Relaxed surfaces of Ba6Cm2Mo3O18 (R-3)

Miller indices refer to the conventional cell with roughly a = 6.0 Å, c = 43.8 Å. A slab's termination, or an adsorbate's site, needn't be the most stable one. Unless it was free, the lattice is the bulk crystal's, which may come from another functional.

A (10-14) slab (Ba12Cm4Mo6O36, net moment 28 μB), relaxed in r2SCAN+U:
58
Lattice="5.9493 0 0 0 15.9285 0 0 0 24.6891" pbc="T T F"
Ba 0.064 14.288 8.157
O 2.818 14.33 8.161
O 0.249 0.897 8.326
O 1.904 6.701 8.529
Ba 2.93 1.016 8.656
O 4.039 9.302 8.887
Ba 0.271 4.664 9.003
O 4.603 6.718 8.99
O 2.882 3.747 9.118
Mo 3.139 7.727 9.302
Cm 5.926 10.538 9.425
O 4.396 12.477 9.525
O 1.535 9.048 9.662
O 1.518 12.419 9.679
Mo 2.982 13.614 9.882
O 4.366 15.063 10.209
O 1.612 15.066 10.401
Cm 0.021 0.801 10.534
O 4.177 2.138 10.859
Mo 3.053 3.713 10.906
O 1.615 2.294 11.074
O 3.197 7.595 11.105
O 4.49 4.787 11.194
O 1.684 4.912 11.325
Ba 0.045 7.468 11.318
O 5.687 10.341 11.542
Ba 2.888 10.325 11.631
O 3.066 13.315 11.78
Ba 5.944 13.347 12.063
Ba 2.973 0.37 12.643
O 5.846 0.394 12.922
Ba 0.073 3.389 13.071
O 3.231 3.376 13.16
Ba 2.912 6.246 13.38
O 1.27 8.797 13.376
O 4.411 8.931 13.506
O 5.71 6.118 13.596
O 1.359 11.408 13.645
Mo 5.853 9.997 13.797
O 4.747 11.582 13.839
Cm 2.946 12.911 14.168
O 1.359 14.577 14.3
O 4.554 14.577 14.496
Mo 5.932 0.101 14.82
O 1.447 1.296 15.02
O 1.429 4.669 15.034
O 4.519 1.237 15.176
Cm 2.983 3.18 15.277
Mo 5.766 5.989 15.4
O 0.067 9.959 15.585
O 4.299 6.994 15.707
Ba 2.688 9.052 15.697
O 4.875 4.411 15.82
Ba 0.038 12.697 16.045
O 1.047 7.009 16.181
O 2.717 12.817 16.377
O 0.151 15.313 16.54
Ba 2.901 15.354 16.545

A (10-14) slab with OH added as an adsorbate (Ba12Cm4HMo6O37, net moment 27 μB), relaxed in r2SCAN+U with the first 18 atoms held:
60
Lattice="5.9493 0 0 0 15.9285 0 0 0 24.6891" pbc="T T F"
Ba 0.055 14.274 6.89
O 2.845 14.328 6.908
O 0.234 0.856 7.057
O 1.963 6.721 7.204
Ba 2.934 1.004 7.401
O 4.02 9.334 7.602
Ba 0.269 4.724 7.721
O 2.908 3.763 7.829
O 4.646 6.767 7.758
Mo 3.148 7.753 8.032
Cm 5.925 10.533 8.169
O 4.419 12.496 8.291
O 1.525 9.035 8.404
O 1.535 12.405 8.407
Mo 2.977 13.609 8.63
O 4.348 15.08 8.985
O 1.602 15.04 9.144
Cm 0.028 0.794 9.27
O 4.235 2.138 9.513
O 1.63 2.244 9.646
Mo 3.05 3.732 9.629
O 3.19 7.6 9.837
O 4.49 4.794 9.927
O 1.683 4.913 10.014
Ba 0.074 7.422 10.119
Ba 2.918 10.329 10.337
O 5.708 10.426 10.285
O 3.053 13.296 10.54
Ba 5.912 13.35 10.786
Ba 2.982 0.444 11.334
O 5.873 0.379 11.619
O 3.103 3.217 11.736
Ba 0.047 3.514 11.806
O 1.357 8.921 12.051
O 4.496 8.93 12.178
Ba 3.052 6.269 12.281
O 5.856 6.182 12.369
O 1.279 11.537 12.372
Mo 5.914 10.018 12.489
O 4.631 11.55 12.594
Cm 2.94 12.955 12.846
O 1.348 14.568 13.058
O 4.533 14.563 13.157
Mo 5.926 0.107 13.537
O 1.47 4.62 13.72
O 1.424 1.245 13.768
O 4.485 1.219 13.854
Cm 2.995 3.184 13.916
O 4.64 4.521 13.972
Mo 0.027 6.162 14.233
O 0.078 10.004 14.279
Ba 2.954 9.279 14.39
O 1.436 7.228 14.461
O 4.574 7.231 14.503
Ba 5.947 12.696 14.721
O 2.817 12.813 15.025
O 0.055 15.303 15.251
Ba 2.915 15.374 15.252
H 5.554 4.549 15.979
O 0.141 5.347 16.007

A (10-14) slab with O added as an adsorbate (Ba12Cm4Mo6O37, net moment 26 μB), relaxed in r2SCAN+U with the first 18 atoms held:
59
Lattice="5.9493 0 0 0 15.9285 0 0 0 24.6891" pbc="T T F"
Ba 0.055 14.274 6.89
O 2.845 14.328 6.908
O 0.234 0.856 7.057
O 1.963 6.721 7.204
Ba 2.934 1.004 7.401
O 4.02 9.334 7.602
Ba 0.269 4.724 7.721
O 2.908 3.763 7.829
O 4.646 6.767 7.758
Mo 3.148 7.753 8.032
Cm 5.925 10.533 8.169
O 4.419 12.496 8.291
O 1.525 9.035 8.404
O 1.535 12.405 8.407
Mo 2.977 13.609 8.63
O 4.348 15.08 8.985
O 1.602 15.04 9.144
Cm 0.028 0.794 9.27
O 4.239 2.138 9.508
Mo 3.052 3.73 9.626
O 1.637 2.243 9.658
O 3.191 7.603 9.837
O 4.492 4.789 9.919
O 1.687 4.908 10.017
Ba 0.055 7.42 10.137
Ba 2.906 10.33 10.342
O 5.71 10.43 10.286
O 3.051 13.3 10.54
Ba 5.915 13.346 10.785
Ba 2.982 0.434 11.335
O 5.88 0.374 11.606
O 3.132 3.214 11.755
Ba 0.049 3.512 11.79
O 1.341 8.918 12.074
O 4.478 8.958 12.179
Ba 3.023 6.295 12.272
O 5.824 6.17 12.357
O 1.286 11.535 12.381
Mo 5.9 10.026 12.501
O 4.644 11.579 12.595
Cm 2.938 12.957 12.853
O 1.356 14.572 13.046
O 4.54 14.568 13.156
Mo 5.917 0.107 13.53
O 1.514 4.645 13.647
O 4.486 1.224 13.83
O 1.422 1.25 13.758
Cm 2.949 3.169 13.924
O 4.638 4.49 13.961
Mo 5.931 6.154 14.252
O 0.064 10.015 14.29
Ba 2.91 9.245 14.417
O 4.529 7.246 14.482
O 1.398 7.203 14.571
Ba 0.001 12.704 14.729
O 2.796 12.843 15.035
O 0.062 15.313 15.244
Ba 2.906 15.388 15.257
O 5.807 5.092 15.744

A (10-14) slab (Ba12Cm4Mo6O36, net moment 28 μB), relaxed in r2SCAN+U with the first 18 atoms held:
58
Lattice="5.9493 0 0 0 15.9285 0 0 0 24.6891" pbc="T T F"
Ba 0.055 14.274 6.89
O 2.845 14.328 6.908
O 0.234 0.856 7.057
O 1.963 6.721 7.204
Ba 2.934 1.004 7.401
O 4.02 9.334 7.602
Ba 0.269 4.724 7.721
O 2.908 3.763 7.829
O 4.646 6.767 7.758
Mo 3.148 7.753 8.032
Cm 5.925 10.533 8.169
O 4.419 12.496 8.291
O 1.525 9.035 8.404
O 1.535 12.405 8.407
Mo 2.977 13.609 8.63
O 4.348 15.08 8.985
O 1.602 15.04 9.144
Cm 0.028 0.794 9.27
O 4.22 2.173 9.591
Mo 3.06 3.719 9.613
O 1.657 2.275 9.78
O 3.191 7.611 9.84
O 4.473 4.813 9.938
O 1.674 4.899 10.037
Ba 0.032 7.492 10.1
O 5.687 10.34 10.281
Ba 2.886 10.325 10.398
O 3.055 13.287 10.528
Ba 5.922 13.335 10.805
Ba 2.991 0.378 11.381
O 5.855 0.425 11.658
Ba 0.077 3.388 11.789
O 3.227 3.373 11.907
Ba 2.931 6.22 12.086
O 1.287 8.815 12.153
O 5.717 6.101 12.348
O 4.438 8.901 12.252
O 1.305 11.438 12.412
Mo 5.85 9.995 12.579
O 4.693 11.541 12.596
Cm 2.934 12.919 12.918
O 1.361 14.604 13.044
O 4.563 14.562 13.203
Mo 5.935 0.106 13.556
O 1.428 1.311 13.777
O 1.439 4.681 13.779
O 4.493 1.22 13.894
Cm 2.987 3.179 14.017
Mo 5.763 5.955 14.156
O 4.263 6.939 14.428
O 0.052 9.952 14.362
Ba 2.691 8.982 14.469
O 4.896 4.375 14.588
Ba 0.031 12.712 14.786
O 0.997 6.991 14.986
O 2.73 12.865 15.132
O 0.117 15.318 15.279
Ba 2.909 15.371 15.297

A (10-14) slab with O2H added as an adsorbate (Ba12Cm4HMo6O38, net moment 27.8 μB), relaxed in r2SCAN+U with the first 18 atoms held:
61
Lattice="5.9493 0 0 0 15.9285 0 0 0 24.6891" pbc="T T F"
Ba 0.055 14.274 6.89
O 2.845 14.328 6.908
O 0.234 0.856 7.057
O 1.963 6.721 7.204
Ba 2.934 1.004 7.401
O 4.02 9.334 7.602
Ba 0.269 4.724 7.721
O 2.908 3.763 7.829
O 4.646 6.767 7.758
Mo 3.148 7.753 8.032
Cm 5.925 10.533 8.169
O 4.419 12.496 8.291
O 1.525 9.035 8.404
O 1.535 12.405 8.407
Mo 2.977 13.609 8.63
O 4.348 15.08 8.985
O 1.602 15.04 9.144
Cm 0.028 0.794 9.27
O 4.227 2.147 9.55
Mo 3.047 3.726 9.625
O 1.636 2.253 9.678
O 3.187 7.596 9.836
O 4.48 4.793 9.947
O 1.679 4.907 10.018
Ba 0.067 7.463 10.079
O 5.697 10.393 10.278
Ba 2.914 10.326 10.355
O 3.056 13.293 10.536
Ba 5.915 13.342 10.792
Ba 2.983 0.426 11.354
O 5.874 0.391 11.629
O 3.098 3.262 11.799
Ba 0.059 3.471 11.805
O 1.351 8.9 12.064
Ba 3.009 6.232 12.242
O 4.492 8.903 12.196
O 5.913 6.209 12.307
O 1.282 11.511 12.375
Mo 5.904 10 12.513
O 4.645 11.528 12.591
Cm 2.942 12.933 12.86
O 1.351 14.559 13.045
O 4.547 14.547 13.162
Mo 5.938 0.092 13.544
O 1.438 1.231 13.773
O 1.405 4.587 13.814
O 4.496 1.197 13.873
Cm 3.008 3.166 13.967
O 4.694 4.542 14.002
Mo 5.945 6.083 14.133
O 0.084 9.979 14.299
Ba 2.905 9.182 14.409
O 1.404 7.137 14.497
O 4.565 7.165 14.498
Ba 0.007 12.684 14.727
O 2.801 12.811 15.046
O 0.08 15.286 15.26
Ba 2.92 15.355 15.258
O 0.036 5.324 16.168
O 1.067 5.844 16.976
H 0.933 5.323 17.781

A (10-14) slab with O2H added as an adsorbate (Ba12Cm4HMo6O38, net moment 27 μB), relaxed in r2SCAN+U with the first 18 atoms held:
61
Lattice="5.9493 0 0 0 15.9285 0 0 0 24.6891" pbc="T T F"
Ba 0.055 14.274 6.89
O 2.845 14.328 6.908
O 0.234 0.856 7.057
O 1.963 6.721 7.204
Ba 2.934 1.004 7.401
O 4.02 9.334 7.602
Ba 0.269 4.724 7.721
O 2.908 3.763 7.829
O 4.646 6.767 7.758
Mo 3.148 7.753 8.032
Cm 5.925 10.533 8.169
O 4.419 12.496 8.291
O 1.525 9.035 8.404
O 1.535 12.405 8.407
Mo 2.977 13.609 8.63
O 4.348 15.08 8.985
O 1.602 15.04 9.144
Cm 0.028 0.794 9.27
O 4.244 2.148 9.521
O 1.63 2.237 9.614
Mo 3.045 3.733 9.633
O 3.191 7.603 9.836
O 4.477 4.801 9.946
O 1.672 4.915 9.998
Ba 0.086 7.437 10.103
Ba 2.924 10.332 10.34
O 5.704 10.42 10.285
O 3.054 13.295 10.54
Ba 5.911 13.355 10.788
Ba 2.982 0.449 11.335
O 5.874 0.379 11.599
O 3.038 3.212 11.724
Ba 0.065 3.508 11.795
O 1.373 8.937 12.05
O 4.513 8.91 12.19
Ba 3.062 6.259 12.266
O 0.001 6.23 12.356
O 1.266 11.55 12.373
Mo 5.921 10.016 12.495
O 4.618 11.532 12.602
Cm 2.941 12.957 12.846
O 1.341 14.566 13.043
O 4.53 14.562 13.146
Mo 5.936 0.11 13.528
O 1.435 1.238 13.746
O 4.493 1.222 13.832
O 1.413 4.588 13.793
O 4.604 4.575 13.798
Cm 3.021 3.197 13.929
Mo 0.068 6.145 14.202
O 0.093 10 14.284
O 1.482 7.209 14.441
Ba 2.967 9.259 14.385
O 4.594 7.182 14.57
Ba 0.001 12.7 14.717
O 2.814 12.835 15.023
O 0.053 15.308 15.24
Ba 2.927 15.389 15.251
O 0.045 5.172 15.963
H 5.012 6.587 16.734
O 5.926 6.294 16.883

A (10-14) slab (Ba12Cm4Mo6O36, net moment 28 μB), relaxed in r2SCAN+U with the first 18 atoms held:
58
Lattice="5.9493 0 0 0 15.9285 0 0 0 24.6891" pbc="T T F"
Ba 0.055 14.274 6.89
O 2.845 14.328 6.908
O 0.234 0.856 7.057
O 1.963 6.721 7.204
Ba 2.934 1.004 7.401
O 4.02 9.334 7.602
Ba 0.269 4.724 7.721
O 2.908 3.763 7.829
O 4.646 6.767 7.758
Mo 3.148 7.753 8.032
Cm 5.925 10.533 8.169
O 4.419 12.496 8.291
O 1.525 9.035 8.404
O 1.535 12.405 8.407
Mo 2.977 13.609 8.63
O 4.348 15.08 8.985
O 1.602 15.04 9.144
Cm 0.028 0.794 9.27
Mo 3.002 3.721 9.619
O 4.221 2.191 9.688
O 1.644 2.269 9.681
O 3.2 7.616 9.838
O 4.423 4.797 10.037
O 1.639 4.928 9.964
Ba 0.133 7.49 10.103
O 5.678 10.357 10.282
Ba 2.963 10.344 10.37
O 3.056 13.274 10.529
Ba 5.894 13.37 10.792
Ba 2.98 0.382 11.392
O 5.844 0.4 11.65
Ba 0.031 3.378 11.788
O 2.829 3.365 11.905
Ba 3.159 6.215 12.089
O 1.48 8.932 12.077
O 0.296 6.076 12.338
O 4.677 8.719 12.266
O 1.135 11.57 12.369
Mo 0.054 9.967 12.58
O 4.5 11.296 12.755
Cm 2.946 12.888 12.921
O 4.481 14.546 13.146
O 1.28 14.573 13.089
Mo 5.937 0.087 13.554
O 1.406 1.236 13.818
O 4.473 1.267 13.832
O 4.597 4.66 13.795
Cm 3.042 3.185 14.023
Mo 0.267 5.964 14.15
O 1.766 6.972 14.371
Ba 3.199 9.048 14.449
O 0.22 9.912 14.357
O 1.146 4.401 14.617
Ba 0.032 12.69 14.785
O 5.036 6.991 14.978
O 2.699 12.871 15.131
O 5.868 15.301 15.276
Ba 2.96 15.364 15.291
